Relaxed crystal structures

SrCuSeF (P4/nmm), relaxed in HSE06:
{"group": "P4/nmm", "origin": 2, "cell": {"a": 4.07, "c": 8.893}, "sites": [["Sr", "2c", 0.25, 0.25, 0.1597], ["Cu", "2b", 0.75, 0.25, 0.5], ["Se", "2c", 0.25, 0.25, 0.6693], ["F", "2a", 0.75, 0.25, 0]]}

Cu2MgSiSe4 (I-4), relaxed in HSE06:
{"group": "I-4", "cell": {"a": 5.637, "c": 11.233}, "sites": [["Cu", "2a", 0, 0, 0], ["Cu", "2c", 0, 0.5, 0.25], ["Mg", "2d", 0.5, 0, 0.25], ["Si", "2b", 0.5, 0.5, 0], ["Se", "8g", 0.2544, 0.2736, 0.1167]]}

Cu2AlBSe4 (I-42m), relaxed in HSE06:
{"group": "I-42m", "cell": {"a": 5.284, "c": 11.089}, "sites": [["Al", "2a", 0, 0, 0], ["B", "2b", 0, 0, 0.5], ["Cu", "4d", 0, 0.5, 0.25], ["Se", "8i", 0.2784, 0.2784, 0.1148]]}

Cu2GaBSe4 (I-4), relaxed in HSE06:
{"group": "I-4", "cell": {"a": 5.476, "c": 10.412}, "sites": [["Cu", "2a", 0, 0, 0], ["Cu", "2c", 0, 0.5, 0.25], ["Ga", "2d", 0.5, 0, 0.25], ["B", "2b", 0.5, 0.5, 0], ["Se", "8g", 0.2777, 0.2806, 0.1133]]}

Cu2ZnB2Se5 (C2), relaxed in HSE06:
{"group": "C2", "cell": {"a": 12.094, "b": 5.324, "c": 8.035, "beta": 135.47}, "sites": [["Zn", "2a", 0, 0, 0], ["Cu", "4c", 0.9104, 0.5215, 0.6009], ["B", "4c", 0.3046, 0.5343, 0.1998], ["Se", "4c", 0.1323, 0.276, 0.9274], ["Se", "2b", 0, 0.8315, 0.5], ["Se", "4c", 0.2174, 0.7253, 0.3038]]}
